Relaxed structures: In0.375Ga0.625As0.5Sb0.5/GaSb on GaSb(001)

Each layer is strained to the substrate's lattice, and an alloy is one quasirandom cell.

A superlattice of the two layers (As12Ga37In11Sb36), relaxed in r2SCAN:
96
Lattice="8.6394 0 0 0 8.6394 0 0 0 36.2121" pbc="T T T"
In 4.375 4.324 0.67
Ga 8.582 4.37 0.703
Ga 4.31 8.592 0.687
In 0.03 8.589 0.778
As 6.562 4.346 2.117
As 6.348 8.611 2.077
As 2.312 8.507 2.179
Sb 2.088 4.426 2.272
In 6.441 2.144 3.555
In 2.204 2.013 3.691
In 6.392 6.499 3.652
Ga 2.291 6.613 3.779
Sb 0.068 6.615 5.218
Sb 8.594 2.002 5.284
As 4.286 6.521 5.27
Sb 4.367 2.164 5.395
Ga 4.312 4.481 6.697
In 0.018 4.323 6.782
Ga 4.402 8.523 6.789
Ga 8.515 8.606 6.904
Sb 6.354 4.349 8.332
Sb 2.163 8.608 8.266
As 6.438 8.579 8.263
Sb 2.296 4.347 8.36
Ga 6.351 2.016 9.671
Ga 2.302 2.123 9.771
Ga 6.45 6.589 9.757
Ga 2.176 6.509 9.85
Sb 8.626 2.217 11.108
As 8.603 6.443 11.079
As 4.345 6.613 11.119
As 4.346 2 11.156
In 4.406 4.328 12.463
Ga 8.543 4.459 12.537
Ga 4.322 8.592 12.598
In 0.022 8.527 12.678
Sb 2.094 4.445 14.03
As 6.549 4.374 13.973
As 6.361 8.608 13.997
As 2.299 8.502 14.073
In 6.482 2.174 15.421
In 2.168 2.068 15.495
In 6.375 6.49 15.557
Ga 2.29 6.563 15.619
Sb 0.086 6.526 17.096
As 4.249 6.49 17.137
Sb 8.624 2.134 17.184
Sb 4.342 2.184 17.183
Ga 0.022 4.355 18.601
Ga 4.296 4.444 18.573
Ga 4.319 8.548 18.563
Ga 8.634 8.621 18.679
Sb 2.166 4.352 20.133
Sb 6.472 4.373 20.089
Sb 2.184 8.632 20.134
Sb 6.45 8.606 20.136
Ga 2.183 2.171 21.626
Ga 6.455 2.181 21.591
Ga 2.159 6.491 21.667
Ga 6.478 6.476 21.674
Sb 8.631 2.166 23.116
Sb 4.327 2.17 23.158
Sb 0 6.484 23.177
Sb 4.317 6.478 23.179
Ga 4.322 0.007 24.677
Ga 8.635 0.017 24.666
Ga 4.319 4.319 24.684
Ga 8.637 4.311 24.669
Sb 2.156 0.007 26.191
Sb 6.481 0.006 26.195
Sb 2.157 4.316 26.191
Sb 6.479 4.318 26.196
Ga 2.159 2.163 27.711
Ga 6.476 2.162 27.714
Ga 2.158 6.479 27.709
Ga 6.478 6.481 27.712
Sb 0 2.17 29.222
Sb 4.316 2.155 29.229
Sb 4.318 6.484 29.238
Sb 8.638 6.468 29.229
Ga 0.004 0.004 30.716
Ga 4.323 4.312 30.744
Ga 4.313 0.007 30.766
Ga 8.634 4.314 30.765
Sb 6.505 0.014 32.247
Sb 2.13 0.004 32.268
Sb 2.17 4.306 32.266
Sb 6.466 4.299 32.284
Ga 6.479 6.494 33.748
Ga 6.496 2.136 33.824
Ga 2.14 2.158 33.806
Ga 2.15 6.471 33.769
Sb 4.324 6.551 35.249
Sb 4.307 2.051 35.305
Sb 8.624 6.412 35.271
Sb 0.009 2.229 35.371
